Relaxed surfaces of SrMgOsO6 (P-31c)

Miller indices refer to the conventional cell with roughly a = 5.2 Å, c = 10.9 Å. A slab's termination, or an adsorbate's site, needn't be the most stable one. Unless it was free, the lattice is the bulk crystal's, which may come from another functional.

A (11-24) slab (12 Mg, 72 O, 12 Os and 12 Sr atoms), relaxed in r2SCAN+rVV10 with the first 48 atoms held:
108
Lattice="9.0058 0 0 0 14.7164 0 0 0 28.2247" pbc="T T F"
O 1.643 7.041 11.379
O 7.363 14.399 11.379
O 7.235 4.147 11.483
O 1.771 11.506 11.483
O 4.631 4.321 11.658
O 4.375 11.679 11.658
O 8.878 1.19 12.888
O 0.128 8.548 12.888
O 6.274 1.364 13.062
O 2.732 8.722 13.062
O 2.86 1.52 13.219
Sr 0 3.674 13.193
O 6.146 5.828 13.166
Os 1.501 7.353 13.193
Mg 7.505 7.353 13.193
O 6.146 8.878 13.219
Sr 0 11.032 13.193
O 2.86 13.186 13.166
Mg 1.501 14.711 13.193
Os 7.505 14.711 13.193
O 2.732 5.984 13.323
O 6.274 13.343 13.323
O 0.128 6.158 13.497
O 8.878 13.517 13.497
O 4.375 3.027 14.728
O 4.631 10.385 14.728
O 1.771 3.201 14.902
O 7.235 10.559 14.902
O 7.363 0.307 15.006
Os 3.002 1.832 15.032
Mg 6.004 1.832 15.032
Sr 4.503 5.511 15.032
O 1.643 7.665 15.006
Mg 3.002 9.19 15.032
Os 6.004 9.19 15.032
Sr 4.503 12.869 15.032
O 7.363 3.357 15.058
O 1.643 10.715 15.058
O 1.771 0.463 15.163
O 7.235 7.822 15.163
O 4.375 0.637 15.337
O 4.631 7.995 15.337
O 8.878 4.864 16.567
O 0.128 12.222 16.567
O 6.274 5.038 16.741
O 2.732 12.396 16.741
O 2.86 2.144 16.846
O 6.146 9.502 16.846
O 1.631 3.544 7.575
O 7.375 10.902 7.575
O 0.375 5.189 9.203
O 8.63 12.547 9.203
Os 1.644 3.684 9.289
Os 7.361 11.042 9.289
O 8.971 2.637 9.441
O 2.979 4.847 9.378
O 0.035 9.995 9.441
O 6.027 12.206 9.378
O 2.493 2.136 9.619
Mg 7.841 4.151 9.634
O 6.226 5.312 9.576
O 6.513 9.494 9.619
Mg 1.165 11.51 9.634
O 2.78 12.671 9.576
Sr 0.154 0.252 9.731
Sr 8.851 7.61 9.731
O 4.571 6.716 11.104
O 4.435 14.075 11.104
O 1.533 3.956 11.235
O 7.473 11.314 11.235
Mg 2.903 5.426 11.346
O 7.191 6.947 11.27
Mg 6.103 12.784 11.346
O 1.814 14.305 11.27
Sr 4.298 1.863 11.397
Os 5.955 5.538 11.356
Sr 4.708 9.221 11.397
Os 3.051 12.896 11.356
Sr 0.205 7.322 16.828
Sr 8.801 14.68 16.828
Os 7.554 3.647 16.869
Mg 1.6 3.759 16.879
Os 1.452 11.005 16.869
Mg 7.406 11.117 16.879
O 6.317 2.238 16.955
O 2.97 5.229 16.99
O 2.688 9.596 16.955
O 6.036 12.588 16.99
O 8.938 2.469 17.12
O 0.068 9.827 17.12
Sr 4.657 1.575 18.493
Sr 4.348 8.933 18.493
O 7.283 3.873 18.648
Mg 5.668 5.034 18.591
O 2.01 7.049 18.606
O 1.723 11.231 18.648
Mg 3.338 12.392 18.591
O 6.996 14.407 18.606
O 1.524 4.338 18.846
O 4.538 6.549 18.784
O 7.482 11.696 18.846
O 4.468 13.907 18.784
Os 2.858 5.501 18.936
Os 6.147 12.86 18.936
O 4.127 3.997 19.022
O 4.878 11.355 19.022
O 2.872 5.641 20.65
O 6.134 12.999 20.65

A (2-1-12) slab (10 Mg, 60 O, 10 Os and 10 Sr atoms), relaxed in r2SCAN+rVV10 with the first 32 atoms held:
90
Lattice="9.0058 0 0 0 11.6391 0 0 0 27.2167" pbc="T T F"
O 7.363 4.205 12.154
O 6.146 10.025 12.154
O 4.631 0.674 12.319
O 8.878 6.494 12.319
Sr 0 2.335 12.445
O 1.771 4.106 12.352
Sr 4.503 8.155 12.445
O 2.732 9.926 12.352
O 7.235 0.565 12.539
O 6.274 6.384 12.539
O 4.375 3.997 12.572
O 0.128 9.816 12.572
O 1.643 0.466 12.737
O 2.86 6.285 12.737
Os 3.002 4.665 13.608
Mg 6.004 4.665 13.608
Os 1.501 10.484 13.608
Mg 7.505 10.484 13.608
O 2.86 3.044 14.48
O 1.643 8.863 14.48
O 4.375 5.333 14.645
O 0.128 11.152 14.645
O 6.274 2.945 14.678
O 7.235 8.765 14.678
Sr 4.503 1.174 14.771
Sr 0 6.994 14.771
O 8.878 2.835 14.898
O 1.771 5.223 14.865
O 4.631 8.655 14.898
O 2.732 11.042 14.865
O 7.363 5.124 15.063
O 6.146 10.943 15.063
O 2.75 0.463 7.573
O 2.346 8.07 7.643
O 1.721 5.561 7.679
O 0.165 0.759 7.893
O 4.316 6.251 7.903
O 1.907 2.868 8.163
Sr 3.523 9.933 8.478
Os 2.699 6.613 8.594
Os 1.687 1.265 8.73
Mg 7.861 1.023 9.321
Mg 5.566 6.864 9.355
O 1.722 11 9.687
O 4.103 7.986 9.796
O 1.504 7.284 9.869
O 3.049 5.399 9.975
O 2.954 1.566 10.058
O 0.436 1.702 10.146
O 6.19 5.167 10.075
O 7.252 10.966 10.05
Sr 0.073 9.232 10.247
O 6.238 1.578 10.319
Sr 4.463 3.428 10.255
O 8.837 5.105 10.285
O 7.276 7.381 10.293
O 4.651 10.987 10.276
Mg 1.539 5.819 11.248
Mg 2.887 11.618 11.22
Os 7.522 5.792 11.256
Os 5.994 11.632 11.302
Os 5.994 9.336 15.915
Mg 1.539 3.51 15.968
Os 7.522 3.538 15.961
Mg 2.887 9.351 15.997
O 7.276 1.948 16.924
O 8.837 4.224 16.932
O 6.238 7.752 16.898
O 4.651 9.982 16.941
Sr 0.073 0.097 16.97
Sr 4.463 5.901 16.962
O 6.19 4.162 17.142
O 0.436 7.627 17.071
O 3.049 3.931 17.242
O 2.954 7.763 17.159
O 7.252 10.002 17.166
O 1.504 2.045 17.348
O 4.103 1.343 17.421
O 1.722 9.968 17.53
Mg 5.566 2.465 17.862
Mg 7.861 8.306 17.896
Os 1.687 8.064 18.487
Os 2.699 2.716 18.622
Sr 3.523 11.036 18.739
O 1.907 6.461 19.054
O 4.316 3.078 19.314
O 0.165 8.57 19.323
O 1.721 3.768 19.537
O 2.346 1.259 19.574
O 2.75 8.866 19.644

A (0001) slab (4 Mg, 24 O, 4 Os and 4 Sr atoms), relaxed in r2SCAN+rVV10:
36
Lattice="5.1995 0 0 0 9.0058 0 0 0 25.8132" pbc="T T F"
Sr 0.072 8.767 8.26
O 1.137 6.501 8.963
O 3.954 7.105 9.106
O 2.153 0.197 9.205
O 4.61 4.531 9.208
O 1.901 2.693 9.319
O 4.333 1.56 9.422
Os 5.058 5.97 10.142
Mg 2.454 7.496 10.325
Os 2.728 1.549 10.404
Mg 0.148 3.021 10.351
O 0.75 4.746 11.227
O 0.674 7.303 11.227
O 3.598 6.068 11.253
O 3.179 0.083 11.429
O 3.635 2.745 11.444
O 1.218 1.689 11.463
Sr 2.559 4.522 12.911
Sr 0.041 8.987 12.903
O 1.381 2.814 14.35
O 4.164 1.758 14.369
O 4.621 4.42 14.384
O 1.926 6.205 14.586
O 4.202 7.441 14.56
O 1.85 8.763 14.586
Os 5.071 2.954 15.409
Mg 2.452 1.482 15.463
Mg 0.146 6.013 15.488
Os 2.741 7.539 15.672
O 3.467 2.943 16.392
O 0.699 1.81 16.495
O 0.447 4.306 16.608
O 3.189 8.978 16.605
O 3.845 6.404 16.707
O 1.463 7.008 16.85
Sr 2.527 4.742 17.554

A (0001) slab (8 Mg, 48 O, 8 Os and 8 Sr atoms), relaxed in r2SCAN+rVV10 with the first 38 atoms held:
72
Lattice="5.1995 0 0 0 9.0058 0 0 0 36.2264" pbc="T T F"
Sr 0 0 12.907
Sr 2.6 4.503 12.907
O 4.325 1.771 14.449
O 1.504 2.86 14.449
O 4.571 4.375 14.449
O 1.725 6.274 14.449
O 4.103 7.363 14.449
O 1.971 8.878 14.449
Mg 2.6 1.501 15.51
Os 0 3.002 15.51
Mg 0 6.004 15.51
Os 2.6 7.505 15.51
O 0.875 1.771 16.571
O 3.696 2.86 16.571
O 0.629 4.375 16.571
O 3.475 6.274 16.571
O 1.096 7.363 16.571
O 3.229 8.878 16.571
Sr 0 0 18.113
Sr 2.6 4.503 18.113
O 1.971 0.128 19.656
O 4.103 1.643 19.656
O 1.725 2.732 19.656
O 4.571 4.631 19.656
O 1.504 6.146 19.656
O 4.325 7.235 19.656
Os 2.6 1.501 20.717
Mg 0 3.002 20.717
Os 0 6.004 20.717
Mg 2.6 7.505 20.717
O 3.229 0.128 21.777
O 1.096 1.643 21.777
O 3.475 2.732 21.777
O 0.629 4.631 21.777
O 3.696 6.146 21.777
O 0.875 7.235 21.777
Sr 0 0 23.32
Sr 2.6 4.503 23.32
Sr 0.067 8.76 8.261
O 1.138 6.499 8.969
O 3.953 7.101 9.11
O 2.152 0.202 9.196
O 4.615 4.534 9.22
O 1.91 2.701 9.317
O 4.338 1.568 9.413
Os 5.06 5.974 10.155
Mg 2.45 7.495 10.322
Os 2.734 1.549 10.396
Mg 0.157 3.025 10.354
O 0.749 4.753 11.247
O 0.668 7.317 11.227
O 3.594 6.073 11.259
O 3.189 0.077 11.407
O 3.65 2.734 11.448
O 1.234 1.693 11.466
O 4.149 1.769 24.779
O 1.366 2.809 24.761
O 4.61 4.426 24.82
O 1.931 6.192 25
O 4.205 7.436 24.967
O 1.85 8.756 24.979
Os 5.065 2.954 25.831
Mg 2.442 1.478 25.873
Mg 0.15 6.013 25.904
Os 2.739 7.535 26.072
O 3.461 2.935 26.813
O 0.69 1.802 26.91
O 0.448 4.301 27.03
O 3.184 8.975 27.006
O 3.846 6.408 27.116
O 1.462 7.009 27.257
Sr 2.533 4.749 27.966
